Relaxed structures from a DFT study of MoBr3 adsorbed on Mo(110) precovered with 5.3 Br per nm²

They can include metastable forms and reference structures, such as a clean host or a free molecule. Learned potentials proposed many of the starting structures, and made any amorphous part.

A slab (Br9Mo65), relaxed in rev-vdW-DF2 with the first 32 atoms held:
74
Lattice="10.9074 0 0 -3.6358 10.2836 0 0 0 25" pbc="T T F"
Mo 0 0 6
Mo 2.727 0 6
Mo 5.454 0 6
Mo 8.181 0 6
Mo -0.909 2.571 6
Mo 1.818 2.571 6
Mo 4.545 2.571 6
Mo 7.272 2.571 6
Mo -1.818 5.142 6
Mo 0.909 5.142 6
Mo 3.636 5.142 6
Mo 6.363 5.142 6
Mo -2.727 7.713 6
Mo 0 7.713 6
Mo 2.727 7.713 6
Mo 5.454 7.713 6
Mo 0.909 1.285 8.226
Mo 3.636 1.285 8.226
Mo 6.363 1.285 8.226
Mo 9.089 1.285 8.226
Mo 0 3.856 8.226
Mo 2.727 3.856 8.226
Mo 5.454 3.856 8.226
Mo 8.181 3.856 8.226
Mo -0.909 6.427 8.226
Mo 1.818 6.427 8.226
Mo 4.545 6.427 8.226
Mo 7.272 6.427 8.226
Mo -1.818 8.998 8.226
Mo 0.909 8.998 8.226
Mo 3.636 8.998 8.226
Mo 6.363 8.998 8.226
Mo 5.484 0.016 10.424
Mo 8.164 0.015 10.43
Mo 4.538 2.586 10.439
Mo 6.386 5.12 10.439
Mo 2.74 0.006 10.482
Mo 10.9 0.008 10.495
Mo -0.89 2.557 10.458
Mo 1.809 2.56 10.482
Mo 7.272 2.577 10.477
Mo -1.815 5.14 10.463
Mo 0.898 5.144 10.452
Mo 3.638 5.13 10.468
Mo -0.016 7.707 10.462
Mo 2.727 7.702 10.468
Mo 5.45 7.714 10.466
Mo 8.172 7.702 10.458
Mo 8.228 3.843 12.511
Mo 4.613 6.38 12.533
Mo 0.906 1.27 12.644
Mo 3.683 1.254 12.637
Mo 6.274 1.317 12.556
Mo 2.7 3.904 12.578
Mo -0.927 6.454 12.637
Mo 0.937 9.005 12.578
Mo 6.251 9.035 12.576
Mo 9.084 1.249 12.735
Mo 0.048 3.858 12.693
Mo 7.26 6.429 12.731
Mo 1.847 6.452 12.735
Mo 5.445 3.852 12.77
Mo -1.889 8.919 12.755
Mo 3.66 9.006 12.762
Mo -0.154 8.119 14.559
Br 7.344 0.544 14.776
Br -0.37 2.16 14.81
Br 7.203 4.566 14.772
Br 3.575 7.169 14.75
Br 7.239 8.177 14.819
Br 2.533 0.299 14.864
Br 3.824 3.531 14.887
Br 0.225 5.587 14.926
Br 0.68 8.482 16.934

A slab (Br9Mo65), relaxed in rev-vdW-DF2 with the first 32 atoms held:
74
Lattice="10.9074 0 0 -3.6358 10.2836 0 0 0 25" pbc="T T F"
Mo 0 0 6
Mo 2.727 0 6
Mo 5.454 0 6
Mo 8.181 0 6
Mo -0.909 2.571 6
Mo 1.818 2.571 6
Mo 4.545 2.571 6
Mo 7.272 2.571 6
Mo -1.818 5.142 6
Mo 0.909 5.142 6
Mo 3.636 5.142 6
Mo 6.363 5.142 6
Mo -2.727 7.713 6
Mo 0 7.713 6
Mo 2.727 7.713 6
Mo 5.454 7.713 6
Mo 0.909 1.285 8.226
Mo 3.636 1.285 8.226
Mo 6.363 1.285 8.226
Mo 9.089 1.285 8.226
Mo 0 3.856 8.226
Mo 2.727 3.856 8.226
Mo 5.454 3.856 8.226
Mo 8.181 3.856 8.226
Mo -0.909 6.427 8.226
Mo 1.818 6.427 8.226
Mo 4.545 6.427 8.226
Mo 7.272 6.427 8.226
Mo -1.818 8.998 8.226
Mo 0.909 8.998 8.226
Mo 3.636 8.998 8.226
Mo 6.363 8.998 8.226
Mo 8.187 0.005 10.444
Mo -0.915 2.589 10.447
Mo 1.787 2.596 10.41
Mo 7.265 2.552 10.443
Mo -1.8 5.121 10.439
Mo 0.887 5.143 10.432
Mo 0.004 7.746 10.448
Mo 2.736 7.705 10.45
Mo 0.021 0.003 10.451
Mo 4.555 2.557 10.467
Mo 3.629 5.136 10.452
Mo 6.349 5.139 10.507
Mo -2.717 7.715 10.483
Mo 5.453 7.716 10.491
Mo -0.904 10.278 10.472
Mo 1.842 10.27 10.536
Mo 9.1 1.228 12.53
Mo 3.523 1.36 12.522
Mo 1.858 6.452 12.515
Mo 0.87 1.262 12.613
Mo 5.482 3.797 12.605
Mo 2.726 3.904 12.604
Mo 7.353 6.353 12.623
Mo -0.883 6.455 12.622
Mo 6.379 8.924 12.61
Mo 6.344 1.293 12.732
Mo 0.051 3.845 12.743
Mo 8.18 3.84 12.704
Mo -1.803 9.002 12.733
Mo 0.9 9.039 12.718
Mo 3.662 8.968 12.672
Mo 4.571 6.42 12.784
Mo -1.425 4.957 14.561
Br 7.981 0.365 14.713
Br 2.33 7.764 14.731
Br 4.571 0.692 14.763
Br 4.086 4.504 14.767
Br 6.173 7.296 14.781
Br 0.894 0.107 14.912
Br -1.108 7.466 15.158
Br 0.625 3.675 15.391
Br 7.422 3.724 15.398

A slab (Br9Mo65), relaxed in rev-vdW-DF2 with the first 32 atoms held:
74
Lattice="10.9074 0 0 -3.6358 10.2836 0 0 0 25" pbc="T T F"
Mo 0 0 6
Mo 2.727 0 6
Mo 5.454 0 6
Mo 8.181 0 6
Mo -0.909 2.571 6
Mo 1.818 2.571 6
Mo 4.545 2.571 6
Mo 7.272 2.571 6
Mo -1.818 5.142 6
Mo 0.909 5.142 6
Mo 3.636 5.142 6
Mo 6.363 5.142 6
Mo -2.727 7.713 6
Mo 0 7.713 6
Mo 2.727 7.713 6
Mo 5.454 7.713 6
Mo 0.909 1.285 8.226
Mo 3.636 1.285 8.226
Mo 6.363 1.285 8.226
Mo 9.089 1.285 8.226
Mo 0 3.856 8.226
Mo 2.727 3.856 8.226
Mo 5.454 3.856 8.226
Mo 8.181 3.856 8.226
Mo -0.909 6.427 8.226
Mo 1.818 6.427 8.226
Mo 4.545 6.427 8.226
Mo 7.272 6.427 8.226
Mo -1.818 8.998 8.226
Mo 0.909 8.998 8.226
Mo 3.636 8.998 8.226
Mo 6.363 8.998 8.226
Mo 5.472 0.02 10.443
Mo -0.891 2.57 10.442
Mo 1.81 2.577 10.444
Mo 5.472 7.715 10.448
Mo -0.915 10.272 10.422
Mo 0 0.028 10.454
Mo 8.17 0.009 10.459
Mo 4.534 2.565 10.457
Mo 7.263 2.565 10.494
Mo 0.903 5.144 10.476
Mo 3.639 5.139 10.465
Mo 9.084 5.142 10.464
Mo 6.35 5.155 10.506
Mo -0.012 7.719 10.457
Mo 2.731 7.698 10.461
Mo 8.175 7.704 10.458
Mo 8.239 3.786 12.547
Mo 6.382 8.964 12.527
Mo 0.975 1.278 12.581
Mo 3.586 1.321 12.58
Mo 2.751 3.927 12.587
Mo -0.988 6.441 12.647
Mo 0.901 8.97 12.636
Mo 3.61 9.034 12.61
Mo 6.311 1.278 12.68
Mo 9.05 1.287 12.722
Mo 5.496 3.848 12.693
Mo 0.002 3.857 12.691
Mo 1.789 6.496 12.651
Mo 4.481 6.493 12.706
Mo -1.807 9.038 12.706
Mo 7.241 6.389 12.752
Mo -0.187 7.937 14.617
Br 3.099 5.473 14.744
Br 5.95 7.643 14.739
Br 7.61 0.273 14.771
Br -0.231 2.051 14.754
Br 4.701 2.079 14.788
Br 7.185 4.526 14.776
Br -0.302 5.399 15.046
Br -1.935 9.598 15.324
Br 1.4 8.43 16.504

A slab (Br9Mo65), relaxed in rev-vdW-DF2 with the first 32 atoms held:
74
Lattice="10.9074 0 0 -3.6358 10.2836 0 0 0 25" pbc="T T F"
Mo 0 0 6
Mo 2.727 0 6
Mo 5.454 0 6
Mo 8.181 0 6
Mo -0.909 2.571 6
Mo 1.818 2.571 6
Mo 4.545 2.571 6
Mo 7.272 2.571 6
Mo -1.818 5.142 6
Mo 0.909 5.142 6
Mo 3.636 5.142 6
Mo 6.363 5.142 6
Mo -2.727 7.713 6
Mo 0 7.713 6
Mo 2.727 7.713 6
Mo 5.454 7.713 6
Mo 0.909 1.285 8.226
Mo 3.636 1.285 8.226
Mo 6.363 1.285 8.226
Mo 9.089 1.285 8.226
Mo 0 3.856 8.226
Mo 2.727 3.856 8.226
Mo 5.454 3.856 8.226
Mo 8.181 3.856 8.226
Mo -0.909 6.427 8.226
Mo 1.818 6.427 8.226
Mo 4.545 6.427 8.226
Mo 7.272 6.427 8.226
Mo -1.818 8.998 8.226
Mo 0.909 8.998 8.226
Mo 3.636 8.998 8.226
Mo 6.363 8.998 8.226
Mo 4.561 2.575 10.449
Mo 9.98 2.578 10.444
Mo -1.814 5.133 10.437
Mo 3.636 5.14 10.445
Mo 0.917 5.153 10.418
Mo -0.031 7.719 10.443
Mo 5.473 7.702 10.445
Mo 2.717 0.005 10.478
Mo 5.433 0.011 10.501
Mo 1.823 2.557 10.457
Mo 7.265 2.562 10.468
Mo 6.371 5.168 10.46
Mo -2.726 7.725 10.486
Mo 2.736 7.708 10.459
Mo -3.631 10.268 10.495
Mo 4.542 10.282 10.466
Mo 5.451 3.824 12.549
Mo 3.682 8.926 12.534
Mo 0.855 1.36 12.605
Mo -0.004 3.851 12.626
Mo 2.727 3.903 12.607
Mo -0.861 6.421 12.626
Mo 7.31 6.413 12.561
Mo 1.744 6.457 12.562
Mo 0.927 8.998 12.62
Mo 9.009 1.296 12.657
Mo 3.572 1.382 12.703
Mo 8.182 3.884 12.722
Mo 4.535 6.397 12.73
Mo 6.352 9.005 12.72
Mo 6.327 1.23 12.751
Mo -1.742 9.009 12.758
Mo 9.831 2.808 14.608
Br 2.097 0.582 14.738
Br 2.866 5.551 14.736
Br 5.072 2.481 14.756
Br 6.098 7.158 14.758
Br 2.474 9.497 14.765
Br -1.07 7.502 14.941
Br 9.587 0.254 15.072
Br 7.967 4.336 15.344
Br 0.437 3.374 16.525

A slab (Br9Mo65), relaxed in rev-vdW-DF2 with the first 32 atoms held:
74
Lattice="10.9074 0 0 -3.6358 10.2836 0 0 0 25" pbc="T T F"
Mo 0 0 6
Mo 2.727 0 6
Mo 5.454 0 6
Mo 8.181 0 6
Mo -0.909 2.571 6
Mo 1.818 2.571 6
Mo 4.545 2.571 6
Mo 7.272 2.571 6
Mo -1.818 5.142 6
Mo 0.909 5.142 6
Mo 3.636 5.142 6
Mo 6.363 5.142 6
Mo -2.727 7.713 6
Mo 0 7.713 6
Mo 2.727 7.713 6
Mo 5.454 7.713 6
Mo 0.909 1.285 8.226
Mo 3.636 1.285 8.226
Mo 6.363 1.285 8.226
Mo 9.089 1.285 8.226
Mo 0 3.856 8.226
Mo 2.727 3.856 8.226
Mo 5.454 3.856 8.226
Mo 8.181 3.856 8.226
Mo -0.909 6.427 8.226
Mo 1.818 6.427 8.226
Mo 4.545 6.427 8.226
Mo 7.272 6.427 8.226
Mo -1.818 8.998 8.226
Mo 0.909 8.998 8.226
Mo 3.636 8.998 8.226
Mo 6.363 8.998 8.226
Mo 2.711 0.017 10.424
Mo 1.814 2.564 10.439
Mo 6.353 5.112 10.432
Mo 3.615 5.16 10.438
Mo -2.699 7.702 10.427
Mo 4.557 10.267 10.448
Mo 5.464 0.012 10.465
Mo 4.526 2.571 10.501
Mo 7.303 2.567 10.472
Mo 9.992 2.576 10.472
Mo 0.928 5.144 10.464
Mo 9.078 5.121 10.485
Mo 0.006 7.728 10.466
Mo 2.711 7.712 10.482
Mo 5.447 7.729 10.456
Mo 7.257 10.262 10.472
Mo 0.974 1.279 12.517
Mo 5.473 3.822 12.549
Mo 4.505 6.413 12.548
Mo 0.839 9.112 12.532
Mo 6.44 1.269 12.591
Mo -0.022 3.879 12.624
Mo 7.206 6.425 12.58
Mo 6.449 8.899 12.633
Mo 3.687 1.309 12.733
Mo 9.07 1.275 12.722
Mo 2.648 3.921 12.683
Mo 8.178 3.863 12.729
Mo -0.858 6.432 12.653
Mo 3.641 9.024 12.727
Mo 1.826 6.468 12.774
Mo -1.833 9.018 12.757
Mo -2.215 6.996 14.628
Br 2.061 2.254 14.698
Br 1.898 8.389 14.748
Br 9.575 2.92 14.774
Br 3.394 5.426 14.761
Br 5.279 9.719 14.777
Br 5.401 1.815 14.874
Br 6.975 5.069 14.896
Br -1.701 9.323 15.377
Br -0.844 6.024 16.488
